Tetragonal CuTl3As2Te2 from first principles

This crystal was built from CuIn3As2Te2 (P-4m2; itself a constructed crystal) by replacing In by Tl.

How was it computed?
We optimised the atoms and lattice with plane-wave r2SCAN in VASP, keeping the symmetry. We then ran the hybrid HSE06 (VASP) on the result. For comparison we relaxed it with PBEsol (VASP) and the machine-learned potential PET-OMat-S.

Computing times, on virtual CPUs of a shared Intel Xeon server
Method | k-points | One run
r2SCAN (VASP) | 8×8×3 | 4.4 min on 6 CPUs
PBEsol (VASP) | 8×8×3 | 4.7 min on 1 CPU
revTPSS (VASP) | 8×8×3 | 11 min on 2 CPUs
SCAN+rVV10 (VASP) | 8×8×3 | 7.3 min on 16 CPUs
HSE06 (VASP) | 8×8×4 | 26 min on 16 CPUs
PET-OMat-S | n/a | under 1 s on 1 CPU
One run is the wall time to compute the 8-atom cell from scratch, at fixed geometry with those k-points, plus any analysis of its bands, orbitals and charges, which differs between methods. HSE06 (VASP) takes its exact exchange from every second k-point along each axis.

HSE06 tends to make a metal's bands too wide and its moments too large, so a GGA is often nearer to measurement. The density of states is a broadened average over interpolated bands, and can be 20% or more from the value at the Fermi level itself.

Where are the atoms?
The crystal is tetragonal, P-4m2 (No. 115), with a = 4.454 Å, c = 12.554 Å. Its sites are Cu 1a (0, 0, 0); As 2g (0, 1/2, 0.3757); Tl 1d (0, 0, 1/2), 2f (1/2, 1/2, 0.2524); Te 2g (1/2, 0, 0.1045).

What does the calculation predict?
Property | r2SCAN | HSE06 | PBEsol | PET-OMat-S
Formation energy (eV/atom) | −0.064 | n/a | 0.036 | −0.012
Volume per atom (Å³) | 31.13 | n/a | 30.53 | 32.36
Bulk modulus (GPa) | 45 | n/a | 46 | 38
Density of states at E_F (states/eV per atom) | 0.11 | 0.04 | 0.16 | n/a
Shear modulus (GPa) | 19 | n/a | 17 | 17
Debye temperature from elasticity (K) | 172 | n/a | 164 | 163
Highest phonon at Γ (cm⁻¹) | n/a | n/a | 181 | 167

It has no band gap in r2SCAN, and the states at the Fermi level are mainly Te p and Cu d. It has none in HSE06 either.

What is known of its stability?
At 0 K, PBEsol finds no imaginary vibration at the zone centre.